Relaxed structures: Ba2HgSb2

Films of Ba2HgSb2 with (100) faces were cut to different thicknesses. Each has the bulk's composition, and bare surfaces. Indices refer to the conventional cell of the ordered crystal (Cmc21). The in-plane lattice was held at the bulk's, and all atoms relaxed.

Ba2HgSb2 (Cmc21), relaxed in PBEsol:
{"group": "Cmc2_1", "cell": {"a": 4.865, "b": 18.026, "c": 8.31}, "sites": [["Ba", "4a", 0, 0.0294, 0.9986], ["Ba", "4a", 0, 0.2077, 0.6662], ["Hg", "4a", 0, 0.4103, 0.8438], ["Sb", "4a", 0, 0.169, 0.2655], ["Sb", "4a", 0, 0.4332, 0.2076]]}

The (100) surface of Ba2HgSb2 (Cmc21), 4.9 Å film, relaxed in HSE06:
20
Lattice="8.4839 0 0 0 18.324 0 0 0 15.4326" pbc="T T F"
Ba 4.567 7.382 4.019
Ba 0.325 10.941 4.019
Sb 1.634 8.101 5.161
Sb 5.876 10.223 5.161
Hg 7.397 7.896 5.843
Hg 3.155 10.428 5.843
Sb 6.322 5.302 5.903
Sb 2.08 13.022 5.903
Ba 1.135 5.011 6.487
Ba 5.377 13.313 6.487
Ba 5.377 4.151 8.946
Ba 1.135 14.173 8.946
Sb 2.08 3.86 9.53
Sb 6.322 14.464 9.53
Hg 3.155 1.266 9.589
Hg 7.397 17.058 9.589
Sb 5.876 1.061 10.271
Sb 1.634 17.263 10.271
Ba 0.325 1.779 11.414
Ba 4.567 16.544 11.414

The (100) surface of Ba2HgSb2 (Cmc21), 4.9 Å film, relaxed in PBEsol:
20
Lattice="8.3093 0 0 0 18.0267 0 0 0 15.4326" pbc="T T F"
Ba 4.477 7.316 4.096
Ba 0.322 10.711 4.096
Sb 1.631 7.958 5.38
Sb 5.786 10.069 5.38
Sb 6.146 5.133 5.89
Hg 7.241 7.695 5.947
Hg 3.086 10.332 5.947
Sb 1.992 12.894 5.89
Ba 1.127 4.833 6.455
Ba 5.282 13.194 6.455
Ba 5.282 4.181 8.978
Ba 1.127 13.846 8.978
Hg 3.086 1.318 9.485
Sb 1.992 3.881 9.543
Sb 6.146 14.146 9.543
Hg 7.241 16.708 9.485
Sb 5.786 1.055 10.053
Sb 1.631 16.971 10.053
Ba 0.322 1.698 11.337
Ba 4.477 16.329 11.337

The (100) surface of Ba2HgSb2 (Cmc21), 4.9 Å film, relaxed in r2SCAN:
20
Lattice="8.4782 0 0 0 18.3782 0 0 0 15.4326" pbc="T T F"
Ba 4.574 7.416 4
Ba 0.335 10.962 4
Sb 1.642 8.12 5.176
Sb 5.881 10.258 5.176
Hg 7.395 7.9 5.826
Hg 3.156 10.479 5.826
Sb 6.295 5.311 5.904
Sb 2.056 13.067 5.904
Ba 1.135 5.012 6.467
Ba 5.374 13.367 6.467
Ba 5.374 4.178 8.966
Ba 1.135 14.201 8.966
Sb 2.056 3.878 9.528
Sb 6.295 14.5 9.528
Hg 3.156 1.29 9.607
Hg 7.395 17.089 9.607
Sb 5.881 1.069 10.257
Sb 1.642 17.31 10.257
Ba 0.335 1.773 11.433
Ba 4.574 16.605 11.433

The (100) surface of Ba2HgSb2 (Cmc21), 7.3 Å film, relaxed in HSE06:
30
Lattice="8.4839 0 0 0 18.324 0 0 0 17.8652" pbc="T T F"
Hg 0.573 0.005 5.586
Sb 6.917 1.7 5.629
Sb 2.675 16.624 5.629
Hg 4.815 18.319 5.586
Sb 6.232 6.462 6.326
Sb 1.991 11.862 6.326
Ba 0.436 4.369 6.513
Ba 4.678 13.955 6.513
Ba 3.96 8.969 6.771
Ba 8.202 9.355 6.771
Ba 7.618 0.531 8.933
Sb 1.893 2.532 8.933
Ba 4.348 4.822 8.933
Hg 7.142 6.796 8.933
Sb 1.685 7.304 8.933
Sb 5.927 11.02 8.933
Hg 2.9 11.528 8.933
Ba 0.106 13.502 8.933
Sb 6.135 15.792 8.933
Ba 3.376 17.793 8.933
Ba 3.96 8.969 11.094
Ba 8.202 9.355 11.094
Ba 0.436 4.369 11.352
Ba 4.678 13.955 11.352
Sb 6.232 6.462 11.539
Sb 1.991 11.862 11.539
Sb 6.917 1.7 12.237
Sb 2.675 16.624 12.237
Hg 0.573 0.005 12.279
Hg 4.815 18.319 12.279

The (100) surface of Ba2HgSb2 (Cmc21), 7.3 Å film, relaxed in PBEsol:
30
Lattice="8.3093 0 0 0 18.0267 0 0 0 17.8652" pbc="T T F"
Hg 0.493 0.03 5.767
Hg 4.647 17.997 5.767
Sb 6.668 1.785 5.886
Sb 2.513 16.241 5.886
Sb 6.057 6.319 6.312
Sb 1.902 11.708 6.312
Ba 0.569 4.498 6.61
Ba 4.724 13.529 6.61
Ba 3.759 8.711 6.806
Ba 7.913 9.315 6.806
Ba 7.67 0.385 8.933
Sb 1.896 2.556 8.933
Ba 4.79 4.187 8.933
Hg 6.771 6.858 8.933
Sb 1.495 7.199 8.933
Sb 5.65 10.828 8.933
Hg 2.616 11.169 8.933
Ba 0.635 13.84 8.933
Sb 6.05 15.471 8.933
Ba 3.515 17.642 8.933
Ba 3.759 8.711 11.059
Ba 7.913 9.315 11.059
Ba 0.569 4.498 11.255
Ba 4.724 13.529 11.255
Sb 6.057 6.319 11.553
Sb 1.902 11.708 11.553
Sb 6.668 1.785 11.979
Sb 2.513 16.241 11.979
Hg 0.493 0.03 12.098
Hg 4.647 17.997 12.098

The (100) surface of Ba2HgSb2 (Cmc21), 7.3 Å film, relaxed in r2SCAN:
30
Lattice="8.4782 0 0 0 18.3782 0 0 0 17.8652" pbc="T T F"
Hg 0.513 0.017 5.643
Hg 4.752 18.361 5.643
Sb 6.837 1.717 5.706
Sb 2.597 16.661 5.706
Sb 6.24 6.485 6.315
Sb 2.001 11.893 6.315
Ba 0.453 4.395 6.515
Ba 4.692 13.983 6.515
Ba 3.967 8.993 6.787
Ba 8.206 9.385 6.787
Ba 7.704 0.445 8.933
Sb 1.896 2.561 8.933
Ba 4.415 4.782 8.933
Hg 7.139 6.822 8.933
Sb 1.713 7.296 8.933
Sb 5.952 11.082 8.933
Hg 2.899 11.556 8.933
Ba 0.176 13.596 8.933
Sb 6.135 15.817 8.933
Ba 3.465 17.933 8.933
Ba 3.967 8.993 11.079
Ba 8.206 9.385 11.079
Ba 0.453 4.395 11.351
Ba 4.692 13.983 11.351
Sb 6.24 6.485 11.55
Sb 2.001 11.893 11.55
Hg 0.513 0.017 12.222
Sb 6.837 1.717 12.159
Sb 2.597 16.661 12.159
Hg 4.752 18.361 12.222

The (100) surface of Ba2HgSb2 (Cmc21), 9.7 Å film, relaxed in HSE06:
40
Lattice="8.4839 0 0 0 18.324 0 0 0 20.2978" pbc="T T F"
Hg 4.896 0.022 6.022
Hg 0.654 18.302 6.022
Sb 6.226 6.392 6.112
Sb 1.984 11.932 6.112
Sb 7.013 1.722 6.15
Sb 2.771 16.602 6.15
Ba 3.85 8.819 6.527
Ba 8.092 9.505 6.527
Ba 0.631 4.677 6.606
Ba 4.873 13.647 6.606
Hg 7.015 6.937 8.708
Sb 1.482 7.49 8.66
Sb 5.724 10.834 8.66
Hg 2.773 11.387 8.708
Ba 5.184 4.001 8.829
Ba 0.942 14.323 8.829
Sb 2.012 2.747 8.971
Sb 6.254 15.577 8.971
Ba 8.044 0.41 9.366
Ba 3.802 17.914 9.366
Ba 3.802 8.752 10.931
Ba 8.044 9.572 10.931
Sb 6.254 6.415 11.326
Sb 2.012 11.909 11.326
Ba 0.942 5.161 11.469
Ba 5.184 13.163 11.469
Sb 5.724 1.672 11.638
Hg 2.773 2.225 11.59
Hg 7.015 16.099 11.59
Sb 1.482 16.652 11.638
Ba 4.873 4.485 13.692
Ba 0.631 13.839 13.692
Ba 8.092 0.343 13.771
Ba 3.85 17.981 13.771
Sb 2.771 7.44 14.148
Sb 7.013 10.884 14.148
Sb 1.984 2.77 14.185
Sb 6.226 15.554 14.185
Hg 0.654 9.14 14.276
Hg 4.896 9.184 14.276

The (100) surface of Ba2HgSb2 (Cmc21), 9.7 Å film, relaxed in PBEsol:
40
Lattice="8.3093 0 0 0 18.0267 0 0 0 20.2978" pbc="T T F"
Hg 4.859 0.007 6.143
Sb 6.059 6.234 6.104
Sb 1.904 11.793 6.104
Hg 0.705 18.02 6.143
Sb 6.917 1.773 6.197
Sb 2.762 16.254 6.197
Ba 3.744 8.66 6.4
Ba 7.899 9.367 6.4
Ba 0.658 4.679 6.737
Ba 4.813 13.347 6.737
Sb 1.415 7.564 8.637
Sb 5.57 10.462 8.637
Hg 6.543 7.2 8.658
Hg 2.388 10.827 8.658
Ba 5.225 3.944 8.818
Ba 1.07 14.083 8.818
Sb 2.05 2.746 9.027
Sb 6.205 15.281 9.027
Ba 7.929 0.433 9.353
Ba 3.774 17.593 9.353
Ba 3.774 8.58 10.944
Ba 7.929 9.447 10.944
Sb 6.205 6.268 11.271
Sb 2.05 11.759 11.271
Ba 1.07 5.069 11.479
Ba 5.225 12.957 11.479
Hg 2.388 1.813 11.639
Hg 6.543 16.214 11.639
Sb 5.57 1.449 11.661
Sb 1.415 16.578 11.661
Ba 4.813 4.334 13.561
Ba 0.658 13.693 13.561
Ba 7.899 0.354 13.898
Ba 3.744 17.673 13.898
Sb 2.762 7.241 14.101
Sb 6.917 10.786 14.101
Sb 1.904 2.779 14.194
Hg 0.705 9.007 14.155
Hg 4.859 9.02 14.155
Sb 6.059 15.247 14.194

The (100) surface of Ba2HgSb2 (Cmc21), 9.7 Å film, relaxed in r2SCAN:
40
Lattice="8.4782 0 0 0 18.3782 0 0 0 20.2978" pbc="T T F"
Hg 4.839 0.024 6.096
Sb 6.226 6.404 6.099
Sb 1.987 11.975 6.099
Hg 0.6 18.354 6.096
Sb 6.955 1.731 6.203
Sb 2.716 16.647 6.203
Ba 3.863 8.858 6.518
Ba 8.102 9.52 6.518
Ba 0.646 4.664 6.585
Ba 4.885 13.714 6.585
Sb 1.513 7.472 8.635
Sb 5.752 10.906 8.635
Hg 7.035 6.928 8.694
Hg 2.796 11.45 8.694
Ba 5.182 4.019 8.829
Ba 0.943 14.359 8.829
Sb 2.015 2.744 8.976
Sb 6.254 15.634 8.976
Ba 8.048 0.396 9.404
Ba 3.809 17.983 9.404
Ba 3.809 8.793 10.893
Ba 8.048 9.585 10.893
Sb 6.254 6.445 11.322
Sb 2.015 11.933 11.322
Ba 0.943 5.17 11.469
Ba 5.182 13.208 11.469
Hg 2.796 2.261 11.604
Hg 7.035 16.117 11.604
Sb 5.752 1.717 11.663
Sb 1.513 16.661 11.663
Ba 4.885 4.525 13.713
Ba 0.646 13.854 13.713
Ba 8.102 0.331 13.78
Ba 3.863 18.048 13.78
Sb 2.716 7.458 14.095
Sb 6.955 10.92 14.095
Sb 1.987 2.786 14.199
Hg 0.6 9.165 14.202
Hg 4.839 9.213 14.202
Sb 6.226 15.593 14.199
